Relaxed structures: F-43m LuNiSb(100) on Fm-3m PbSe(100)

2 cells of LuNiSb(100) on 2 of PbSe(100), with [001] along [001]; the film is strained by −0.9% and −0.9% in the plane and +0.7% along its normal. The learned potential PET-MAD placed the film on the substrate, for up to three pairs of terminations. DFT then relaxed up to 6 Å on each side of the interface, with the rest of the substrate held and the rest of the film rigid, and the same atoms of each slab alone.

The interface (16 Lu, 16 Ni, 16 Pb, 16 Sb and 16 Se atoms), relaxed in r2SCAN+rVV10:
80
Lattice="4.3452 4.3452 0 -4.3452 4.3452 0 0 0 61.44" pbc="T T F"
Pb 2.168 2.171 6.914
Se -0.003 4.338 6.893
Pb 2.168 6.516 6.914
Se -0.002 8.683 6.893
Se 2.168 2.169 9.799
Pb -0.003 4.345 9.791
Pb 4.342 4.345 9.791
Se 2.168 6.514 9.799
Se 0 0 13
Pb -2.173 2.173 13
Pb 2.173 2.173 13
Se 0 4.345 13
Pb 0 0 16.073
Se -2.173 2.173 16.073
Se 2.173 2.173 16.073
Pb 0 4.345 16.073
Se 0 0 19.145
Pb -2.173 2.173 19.145
Pb 2.173 2.173 19.145
Se 0 4.345 19.145
Pb 0 0 22.218
Se -2.173 2.173 22.218
Se 2.173 2.173 22.218
Pb 0 4.345 22.218
Se 0.004 4.346 25.239
Pb -2.152 6.504 25.22
Pb 2.152 6.504 25.22
Se 0 8.673 25.241
Pb -0.003 0.091 28.399
Pb -0.002 4.158 28.392
Se -2.018 6.468 28.579
Se 2.013 6.468 28.579
Ni -0.003 6.458 30.032
Lu -2.041 2.115 31.391
Lu 2.035 2.115 31.39
Sb -0.003 4.368 31.575
Sb -0.003 8.55 31.576
Ni -2.176 4.288 33.051
Ni 2.17 4.288 33.051
Lu -0.003 4.295 34.629
Sb -2.184 6.462 34.587
Sb 2.178 6.462 34.587
Lu -0.003 8.629 34.629
Ni -0.003 2.117 36.156
Ni -0.003 6.463 36.156
Sb -0.003 4.29 37.716
Lu -2.175 6.463 37.716
Lu 2.17 6.463 37.716
Sb -0.003 8.635 37.716
Ni -2.175 4.29 39.276
Ni 2.17 4.29 39.276
Lu -0.003 4.29 40.836
Sb -2.175 6.463 40.836
Sb 2.17 6.463 40.836
Lu -0.003 8.635 40.836
Ni -0.003 2.117 42.395
Ni -0.003 6.463 42.395
Sb -0.003 4.29 43.955
Lu -2.175 6.463 43.955
Lu 2.17 6.463 43.955
Sb -0.003 8.635 43.955
Ni -2.175 4.29 45.515
Ni 2.17 4.29 45.515
Lu -0.003 4.29 47.075
Sb -2.175 6.463 47.075
Sb 2.17 6.463 47.075
Lu -0.003 8.635 47.075
Ni -0.003 2.117 48.635
Ni -0.003 6.463 48.635
Sb 0 4.297 50.181
Lu -2.177 6.466 50.187
Lu 2.176 6.466 50.188
Sb 0.001 8.633 50.182
Ni -2.173 4.296 51.721
Ni 2.172 4.295 51.722
Lu 0.003 4.359 53.278
Sb -2.159 6.469 53.343
Sb 2.163 6.471 53.343
Lu 0.001 8.583 53.28
Ni 0.002 2.122 54.535

The strained slab of F-43m LuNiSb(100) alone (16 Lu, 16 Ni and 16 Sb atoms), relaxed in r2SCAN+rVV10:
48
Lattice="4.3452 4.3452 0 -4.3452 4.3452 0 0 0 38.4" pbc="T T F"
Ni -0.002 6.457 7.127
Sb -0.002 4.262 8.25
Sb -0.002 8.652 8.25
Lu 2.11 2.112 8.348
Lu 2.231 6.457 8.348
Ni -2.175 4.285 9.892
Ni 2.171 4.285 9.892
Lu -0.002 4.296 11.405
Sb -2.183 6.458 11.422
Sb 2.179 6.458 11.422
Lu -0.002 8.621 11.405
Ni -0.002 2.113 12.963
Ni -0.002 6.459 12.963
Sb -0.002 4.286 14.523
Lu -2.175 6.459 14.523
Lu 2.171 6.459 14.523
Sb -0.002 8.631 14.523
Ni -2.175 4.286 16.082
Ni 2.171 4.286 16.082
Lu -0.002 4.286 17.642
Sb -2.175 6.459 17.642
Sb 2.171 6.459 17.642
Lu -0.002 8.631 17.642
Ni -0.002 2.113 19.202
Ni -0.002 6.459 19.202
Sb -0.002 4.286 20.762
Lu -2.175 6.459 20.762
Lu 2.171 6.459 20.762
Sb -0.002 8.631 20.762
Ni -2.175 4.286 22.322
Ni 2.171 4.286 22.322
Lu -0.002 4.286 23.882
Sb -2.175 6.459 23.882
Sb 2.171 6.459 23.882
Lu -0.002 8.631 23.882
Ni -0.002 2.113 25.442
Ni -0.002 6.459 25.442
Sb 0.001 4.293 26.988
Lu -2.176 6.463 26.994
Lu 2.177 6.462 26.995
Sb 0.001 8.629 26.988
Ni -2.172 4.292 28.528
Ni 2.173 4.291 28.529
Lu 0.003 4.355 30.085
Sb -2.158 6.465 30.149
Lu 0.002 8.579 30.087
Sb 2.164 6.467 30.15
Ni 0.002 2.119 31.342
